Relaxed structures from a DFT study of the aqueous equilibrium [TiO(OH)3]⁻ + H2O ⇌ [TiO(OH)4]²⁻ + H⁺

They can include metastable forms and fragments. Learned potentials proposed many of the starting structures.

A dissolved species (4 H, 5 O and 1 Ti atoms, charge -2, singlet), relaxed in B3LYP-D4 in a continuum of water:
10
pbc="F F F"
Ti 0.205 -0.018 -0.01
O -0.333 -0.505 1.84
O -0.188 1.849 0.545
O 1.896 -0.17 -0.083
O -0.56 -1.781 -0.514
O -0.392 0.569 -1.811
H -0.018 0.129 2.499
H 0.052 2.498 -0.132
H -0.398 -2.462 0.155
H -0.263 -0.109 -2.49

A dissolved species (2 H, 4 O and 1 Ti atoms, charge -2, singlet), relaxed in B3LYP-D4 in a continuum of water:
7
pbc="F F F"
Ti 0.498 -0.049 0.001
O -0.667 -1.559 0.348
O -0.377 1.121 -1.276
O 0.819 0.809 1.48
O 1.954 -0.656 -0.739
H -1.275 -1.477 1.097
H -0.951 1.81 -0.911

A dissolved species (6 H, 6 O and 1 Ti atoms, charge -2, singlet), relaxed in B3LYP-D4 in a continuum of water:
13
pbc="F F F"
Ti -0.042 -0.236 0.121
O -0.926 -0.464 1.856
O 1.361 -1.489 0.666
O 1.328 1.124 0.624
O 0.469 0.015 -1.791
O -1.371 1.239 -0.078
O -1.092 -1.719 -0.611
H -1.727 0.071 1.947
H 2.111 -1.057 1.099
H 0.967 2.016 0.532
H 1.11 0.734 -1.876
H -1.28 1.659 -0.945
H -0.906 -1.894 -1.544

A dissolved species (4 H, 5 O and 1 Ti atoms, charge -2, singlet), relaxed in B3LYP-D4 in a continuum of water:
10
pbc="F F F"
Ti 0.056 0.068 0.407
O -0.752 -1.369 1.485
O 1.224 -1.323 -0.394
O -1.783 0.783 0.19
O 0.399 1.156 -1.246
O 0.917 0.908 1.606
H -1.792 1.538 -0.415
H 1.338 1.241 -1.466
H -1.323 -1.983 1.002
H 1.716 -1.02 -1.17

A dissolved species (4 H, 5 O and 1 Ti atoms, charge -2, singlet), relaxed in B3LYP-D4 in a continuum of water:
10
pbc="F F F"
Ti 0.007 -0.28 -0.22
O 1.646 -0.771 0.787
O -0.893 -0.723 1.512
O 1.179 0.772 -1.404
O -1.344 1.176 -0.311
O -0.454 -1.531 -1.274
H -1.855 -0.629 1.461
H 1.56 1.57 -1.009
H 1.432 -1.255 1.598
H -1.278 1.672 -1.14

A dissolved species (2 H, 4 O and 1 Ti atoms, charge -2, singlet), relaxed in B3LYP-D4 in a continuum of water:
7
pbc="F F F"
Ti -0.253 -0.378 0.018
O -1.504 -0.76 -1.13
O -0.648 1.293 0.919
O -0.078 -1.604 1.243
O 1.4 -0.169 -0.974
H 2.222 -0.34 -0.49
H -1.138 1.958 0.414

A dissolved species (4 H, 5 O and 1 Ti atoms, charge -2, singlet), relaxed in B3LYP-D4 in a continuum of water:
10
pbc="F F F"
Ti -0.07 0.05 -0.304
O -1.992 0.534 -0.353
O 0.183 1.987 -0.639
O 0.307 -0.786 -1.734
O 1.644 0.178 0.701
O -0.648 -1.354 0.986
H 1.111 2.242 -0.735
H -2.578 -0.22 -0.197
H 0.056 -1.96 1.259
H 1.987 -0.671 1.016

A dissolved species (6 H, 6 O and 1 Ti atoms, charge -2, singlet), relaxed in B3LYP-D4 in a continuum of water:
13
pbc="F F F"
Ti 0.001 0 0
O 1.375 -0.147 -1.414
O 0.001 1.972 -0.147
O -1.39 -0.062 -1.403
O -1.375 0.148 1.414
O -0.001 -1.972 0.147
O 1.392 0.062 1.402
H 1.617 0.714 -1.783
H 0.606 2.388 0.483
H -2.283 0.024 -1.041
H -1.618 -0.714 1.781
H -0.609 -2.389 -0.479
H 2.285 -0.025 1.04

A dissolved species (6 H, 6 O and 1 Ti atoms, charge -2, singlet), relaxed in B3LYP-D4 in a continuum of water:
13
pbc="F F F"
Ti -0.002 0 -0.001
O -1.168 -1.075 1.181
O 1.091 0.554 1.552
O 0.823 1.172 -1.366
O -1.047 -0.923 -1.405
O 1.468 -1.31 -0.213
O -1.17 1.576 0.243
H -0.934 -0.955 2.112
H 0.714 1.331 1.988
H 1.595 0.754 -1.771
H -0.8 -0.613 -2.287
H 1.288 -1.925 -0.937
H -1.857 1.414 0.904

A dissolved species with 12 outer waters (28 H, 17 O and 1 Ti atoms, charge -2, singlet), relaxed in B3LYP-D4 in a continuum of water:
46
pbc="F F F"
Ti 1.334 -0.22 -0.398
O 0.886 -1.433 1.105
O 1.27 1.228 0.946
O 2.955 -0.502 -0.77
O 0.298 -1.514 -1.531
O 0.683 1.157 -1.682
H 1.329 -1.237 1.958
H 1.474 2.107 0.594
H 0.569 -2.435 -1.404
H 0.824 0.911 -2.61
O 0.216 -0.764 -4.103
H 0.238 -1.086 -3.16
H -0.66 -0.363 -4.2
O 2.062 -0.89 3.628
H 1.36 -0.347 4.065
H 2.116 -1.7 4.156
O 0.251 3.768 -1.123
H 0.495 2.833 -1.356
H -0.501 3.65 -0.502
O 3.51 -3.204 -1.011
H 3.36 -2.229 -0.953
H 2.765 -3.576 -0.491
O -1.646 3.709 -3.264
H -0.938 3.891 -2.608
H -1.991 2.848 -2.956
O 0.086 0.722 4.674
H -0.567 0.23 5.194
H -0.385 0.968 3.834
O 1.244 -3.979 0.491
H 1.405 -4.479 1.304
H 1.092 -3.03 0.785
O -2.022 1.291 -1.792
H -2.329 0.37 -1.646
H -1.029 1.219 -1.736
O -2.325 -1.395 -1.18
H -1.339 -1.506 -1.349
H -2.765 -2.1 -1.676
O -1.754 -1.257 1.573
H -2.129 -1.336 0.67
H -0.774 -1.38 1.422
O -1.02 1.328 2.259
H -0.142 1.314 1.765
H -1.423 0.458 2.021
O -2.102 3.054 0.352
H -2.204 2.413 -0.391
H -1.777 2.494 1.095

A dissolved species with 12 outer waters (28 H, 17 O and 1 Ti atoms, charge -2, singlet), relaxed in B3LYP-D4 in a continuum of water:
46
pbc="F F F"
Ti -0.599 0.344 -0.07
O -1.232 -0.244 1.713
O -1.236 2.125 0.444
O 1.115 0.21 0.112
O -1.369 -1.31 -0.743
O -0.746 1.037 -1.923
H -0.752 0.155 2.466
H -1.194 2.761 -0.285
H -1.399 -2.024 -0.081
H -0.297 0.471 -2.583
O 0.658 -0.718 -3.773
H 1.299 -0.985 -3.075
H -0.095 -1.344 -3.67
O 0.552 3.137 2.202
H -0.158 2.801 1.588
H 1.36 3.055 1.654
O 1.549 -3.413 1.569
H 1.777 -3.483 0.629
H 1.857 -2.511 1.832
O -1.584 -2.252 -3.196
H -1.529 -1.929 -2.245
H -1.434 -3.208 -3.148
O 2.212 -0.835 2.259
H 3.158 -0.626 2.248
H 1.833 -0.417 1.426
O -3.886 0.165 1.802
H -2.898 0.023 1.791
H -4.029 0.88 1.165
O 0.52 0.848 3.775
H 1.194 0.268 3.36
H 0.582 1.695 3.27
O -3.371 1.06 -2.501
H -2.393 1.052 -2.299
H -3.71 0.264 -2.066
O 2.397 -1.334 -1.663
H 2.255 -2.249 -1.377
H 1.929 -0.779 -0.978
O 2.446 2.516 0.182
H 2.016 1.614 0.148
H 3.4 2.358 0.152
O 0.833 3.273 -2.063
H 0.243 2.476 -2.04
H 1.466 3.111 -1.334
O -1.232 -2.933 1.765
H -0.28 -3.164 1.697
H -1.231 -1.943 1.863

A dissolved species with 12 outer waters (28 H, 17 O and 1 Ti atoms, charge -2, singlet), relaxed in B3LYP-D4 in a continuum of water:
46
pbc="F F F"
Ti 0.573 0.114 0.794
O -0.833 0.253 2.184
O 0.15 2.005 0.39
O 2.064 0.111 1.614
O 0.017 -1.783 0.659
O 0.982 -0.041 -1.137
H -0.867 1.128 2.609
H 0.7 2.403 -0.308
H -0.166 -2.2 1.517
H 1.333 -0.909 -1.403
O 1.472 -3.043 -1.237
H 0.973 -2.673 -0.463
H 0.759 -3.357 -1.832
O -1.309 0.402 -2.482
H -0.44 0.232 -2.02
H -1.787 1.003 -1.86
O -2.411 2.038 -0.528
H -1.488 2.093 -0.164
H -2.826 1.323 0.005
O 1.826 2.341 -2.088
H 1.633 1.413 -1.797
H 1.167 2.494 -2.798
O -2.071 -1.935 -1.036
H -1.306 -1.913 -0.395
H -1.913 -1.156 -1.613
O -0.867 -3.798 -2.692
H -1.38 -3.155 -2.142
H -0.899 -3.436 -3.59
O -0.286 2.464 -4.013
H -0.017 2.136 -4.884
H -0.703 1.686 -3.565
O -3.222 -0.193 1.004
H -3.002 -0.859 0.322
H -2.361 -0.059 1.489
O 3.924 1.997 1.094
H 4.491 2.032 1.878
H 3.249 1.299 1.303
O -0.552 3.236 2.647
H -1.411 3.651 2.481
H -0.261 2.887 1.76
O -0.412 -1.904 3.792
H -0.62 -1.078 3.283
H 0.569 -1.932 3.781
O 2.413 -1.738 3.535
H 2.785 -2.52 3.102
H 2.33 -1.06 2.808

A dissolved species with 12 outer waters (28 H, 17 O and 1 Ti atoms, charge -2, singlet), relaxed in B3LYP-D4 in a continuum of water:
46
pbc="F F F"
Ti -0.662 -0.233 0.113
O -1.584 -0.52 1.8
O -1.18 1.684 0.378
O 1.032 -0.258 0.414
O -1.033 -2.097 -0.381
O -0.939 0.197 -1.799
H -2.045 0.242 2.193
H -1.094 2.247 -0.404
H -0.673 -2.733 0.273
H -0.608 -0.517 -2.373
O 2.608 -1.316 -1.563
H 2.055 -0.961 -0.821
H 3.007 -0.513 -1.964
O 0.689 2.799 2.093
H 0.005 2.404 1.496
H 1.127 2.02 2.492
O -3.573 0.406 -2.224
H -2.579 0.367 -2.119
H -3.726 0.422 -3.18
O 0.365 2.51 -2.383
H 1.061 2.472 -1.695
H -0.122 1.657 -2.248
O 0.017 -1.802 3.502
H 0.795 -1.208 3.475
H -0.641 -1.319 2.924
O 0.211 -3.771 1.589
H 1.13 -3.834 1.29
H 0.227 -3.095 2.314
O 2.266 2.053 -0.275
H 1.975 2.638 0.449
H 1.837 1.186 -0.044
O 1.879 0.268 2.876
H 1.629 0.034 1.935
H 2.846 0.228 2.905
O -2.887 2.111 2.348
H -2.272 2.077 1.56
H -2.397 2.608 3.019
O 0.289 -2.42 -2.734
H -0.219 -2.425 -1.881
H 1.162 -2.057 -2.463
O 3.689 1.159 -2.483
H 3.272 1.63 -1.729
H 3.194 1.46 -3.26
O -3.665 -2.22 -1.095
H -2.718 -2.242 -0.804
H -3.751 -1.338 -1.513

A dissolved species with 12 outer waters (30 H, 18 O and 1 Ti atoms, charge -2, singlet), relaxed in B3LYP-D4 in a continuum of water:
49
pbc="F F F"
Ti -0.197 0.115 -0.377
O -1.252 0.213 1.24
O 1.329 -0.922 0.33
O 0.818 1.685 0.066
O 0.48 -0.125 -2.242
O -1.586 1.197 -1.305
O -1.147 -1.669 -0.617
H -1.963 -0.437 1.329
H 2.004 -0.451 0.858
H 0.65 2.503 -0.446
H 1.224 -0.751 -2.3
H -1.366 1.364 -2.232
H -0.759 -2.19 -1.335
O 1.661 -1.533 3.942
H 1.361 -2.202 3.266
H 1.885 -2.031 4.741
O 0.852 2.155 -3.566
H 0.242 2.112 -4.317
H 0.741 1.28 -3.09
O -2.196 3.657 -0.558
H -2.959 3.932 -1.087
H -2.038 2.696 -0.804
O -3.473 -0.782 -1.709
H -3.063 0.108 -1.615
H -2.755 -1.311 -1.279
O 3.256 0.1 2.275
H 2.82 -0.494 2.923
H 2.792 0.96 2.403
O -0.201 0.573 3.718
H 0.41 -0.182 3.862
H -0.598 0.412 2.821
O 1.62 2.347 2.533
H 0.979 1.828 3.072
H 1.32 2.162 1.6
O -1.493 -0.929 -3.946
H -0.755 -0.652 -3.343
H -2.27 -0.94 -3.356
O 0.921 -3.072 1.875
H -0.049 -3.226 1.824
H 1.067 -2.304 1.252
O 0.401 4.031 -1.565
H -0.549 4.026 -1.315
H 0.476 3.423 -2.338
O -1.835 -3.172 1.425
H -1.614 -2.627 0.606
H -2.199 -4.004 1.089
O 2.612 -2.124 -1.672
H 2.229 -3.008 -1.768
H 2.166 -1.739 -0.865

A dissolved species with 12 outer waters (30 H, 18 O and 1 Ti atoms, charge -2, singlet), relaxed in B3LYP-D4 in a continuum of water:
49
pbc="F F F"
Ti -0.234 0.172 0.052
O -1.085 0.172 1.804
O 1.312 -0.856 0.721
O 0.887 1.797 0.503
O 0.496 0.258 -1.788
O -1.729 1.374 -0.504
O -1.131 -1.445 -0.455
H -2.035 0.374 1.832
H 2.129 -0.381 0.969
H 0.357 2.611 0.432
H 1.259 0.852 -1.885
H -1.957 1.32 -1.455
H -0.823 -2.016 -1.186
O 3.824 0.251 1.714
H 3.243 0.825 2.277
H 4.128 -0.452 2.306
O 2.825 2.061 -1.278
H 2.128 2.025 -0.556
H 2.735 2.943 -1.667
O -3.593 -2.005 0.374
H -4.092 -2.313 -0.397
H -2.667 -1.834 0.033
O -0.575 -0.682 -3.916
H -0.085 -0.278 -3.115
H -0.051 -0.447 -4.695
O -0.104 -3.111 -2.575
H -0.207 -2.345 -3.181
H 0.761 -2.972 -2.121
O -3.933 0.749 0.909
H -3.174 1.046 0.337
H -3.958 -0.22 0.751
O -2.604 1.087 -3.24
H -1.925 0.467 -3.597
H -2.478 1.906 -3.741
O 1.237 -2.531 2.803
H 2.157 -2.809 2.924
H 1.251 -1.945 1.992
O 2.19 -2.637 -1.08
H 2.449 -3.42 -0.573
H 1.862 -1.983 -0.396
O 1.95 1.789 2.956
H 1.412 1.122 3.442
H 1.515 1.833 2.056
O -1.215 3.885 0.136
H -1.601 4.037 1.011
H -1.499 2.955 -0.112
O 0.269 -0.178 4.067
H 0.697 -1.031 3.843
H -0.315 -0.022 3.27

A dissolved species with 12 outer waters (30 H, 18 O and 1 Ti atoms, charge -2, singlet), relaxed in B3LYP-D4 in a continuum of water:
49
pbc="F F F"
Ti 0.075 0.276 0.134
O -0.96 0.138 1.721
O 1.321 -1.187 0.642
O 1.537 1.415 0.94
O 0.98 0.545 -1.673
O -0.966 1.903 -0.27
O -1.02 -1.02 -0.787
H -1.702 0.717 1.985
H 2.107 -0.878 1.115
H 1.25 2.337 1.011
H 1.912 0.802 -1.56
H -0.753 2.304 -1.132
H -0.677 -1.377 -1.624
O -0.096 2.53 -3.035
H 0.343 1.735 -2.605
H -0.797 2.158 -3.59
O -3.17 1.791 2.52
H -3.523 1.716 1.595
H -3.832 1.378 3.094
O 1.895 -1.617 -5.61
H 1.475 -1.627 -4.711
H 1.151 -1.551 -6.226
O -1.172 3.724 1.728
H -1.85 3.266 2.256
H -1.042 3.1 0.966
O 2.336 0.573 3.41
H 1.599 -0.019 3.672
H 2.057 0.91 2.519
O 0.546 -3.243 2.205
H 1.334 -3.795 2.311
H 0.828 -2.51 1.59
O 2.044 -3.087 -1.112
H 1.784 -2.389 -0.447
H 1.596 -3.892 -0.812
O 0.047 -1.048 3.924
H 0.267 -1.922 3.54
H -0.373 -0.582 3.151
O -3.645 1.57 -0.137
H -2.665 1.71 -0.248
H -3.757 0.601 -0.274
O 3.674 1.366 -0.638
H 4.144 0.541 -0.452
H 2.926 1.392 0.028
O 0.767 -1.643 -3.13
H 1.218 -2.284 -2.534
H 0.899 -0.769 -2.654
O -3.648 -1.202 -0.512
H -3.814 -1.667 0.322
H -2.651 -1.189 -0.607

A dissolved species with 12 outer waters (30 H, 18 O and 1 Ti atoms, charge -2, singlet), relaxed in B3LYP-D4 in a continuum of water:
49
pbc="F F F"
Ti 0.442 0.182 0.076
O -0.559 0.08 1.734
O 1.697 -1.128 0.697
O 1.775 1.537 0.793
O 1.24 0.386 -1.738
O -0.742 1.768 -0.344
O -0.742 -1.126 -0.744
H -1.396 0.564 1.786
H 2.376 -0.848 1.337
H 1.324 2.334 1.116
H 2.008 0.986 -1.745
H -0.631 2.071 -1.256
H -0.733 -1.291 -1.707
O -0.345 3.709 1.467
H -1.046 3.484 2.113
H -0.506 3.051 0.737
O -0.858 -3.634 0.356
H -0.833 -3.356 1.298
H -0.846 -2.76 -0.109
O 3.48 0.409 2.457
H 2.839 0.938 1.895
H 3.082 0.389 3.339
O -3.303 -1.144 0.12
H -2.361 -1.148 -0.206
H -3.282 -1.681 0.926
O 3.493 2.178 -1.12
H 2.882 2.019 -0.341
H 3.303 3.084 -1.404
O 1.882 -3.558 -0.396
H 1.918 -2.668 0.051
H 0.961 -3.832 -0.2
O -3.241 1.618 0.558
H -3.406 0.651 0.489
H -2.335 1.72 0.145
O 1.917 -2.035 -2.785
H 1.741 -1.142 -2.384
H 1.907 -2.647 -2.016
O -0.745 -1.784 -3.6
H 0.199 -2.009 -3.43
H -0.715 -0.822 -3.802
O -0.415 0.999 -3.715
H 0.112 1.331 -4.456
H 0.246 0.824 -2.98
O -0.74 -2.351 2.857
H -1.551 -2.365 3.385
H -0.701 -1.432 2.465
O -2.601 2.736 2.967
H -3.268 3.405 3.18
H -2.925 2.306 2.133
